Relaxed crystal structures

DyZrSn (P4/nmm), relaxed in r2SCAN:
{"group": "P4/nmm", "origin": 2, "cell": {"a": 4.371, "c": 8.211}, "sites": [["Dy", "2c", 0.25, 0.25, 0.3386], ["Zr", "2a", 0.75, 0.25, 0], ["Sn", "2c", 0.25, 0.25, 0.7324]]}

DyZrSn (I4/mmm), relaxed in r2SCAN:
{"group": "I4/mmm", "cell": {"a": 4.362, "c": 16.506}, "sites": [["Dy", "4e", 0, 0, 0.3255], ["Zr", "4c", 0, 0.5, 0], ["Sn", "4e", 0, 0, 0.1322]]}

Zr3NiC (Cmcm), relaxed in r2SCAN:
{"group": "Cmcm", "cell": {"a": 3.326, "b": 11.308, "c": 8.907}, "sites": [["Zr", "4c", 0, 0.0681, 0.25], ["Zr", "8f", 0, 0.3693, 0.0651], ["Ni", "4c", 0, 0.7502, 0.25], ["C", "4a", 0, 0, 0]]}

HfZr4C5 (I4/mmm), relaxed in r2SCAN:
{"group": "I4/mmm", "cell": {"a": 3.321, "c": 23.494}, "sites": [["Hf", "2a", 0, 0, 0], ["Zr", "4e", 0, 0, 0.1998], ["Zr", "4e", 0, 0, 0.4006], ["C", "2b", 0, 0, 0.5], ["C", "4e", 0, 0, 0.099], ["C", "4e", 0, 0, 0.3002]]}

HfZr4C5 (R-3m), relaxed in r2SCAN:
{"group": "R-3m", "cell": {"a": 3.321, "c": 40.692}, "sites": [["Hf", "3a", 0, 0, 0], ["Zr", "6c", 0, 0, 0.2001], ["Zr", "6c", 0, 0, 0.3996], ["C", "3b", 0, 0, 0.5], ["C", "6c", 0, 0, 0.0997], ["C", "6c", 0, 0, 0.3007]]}
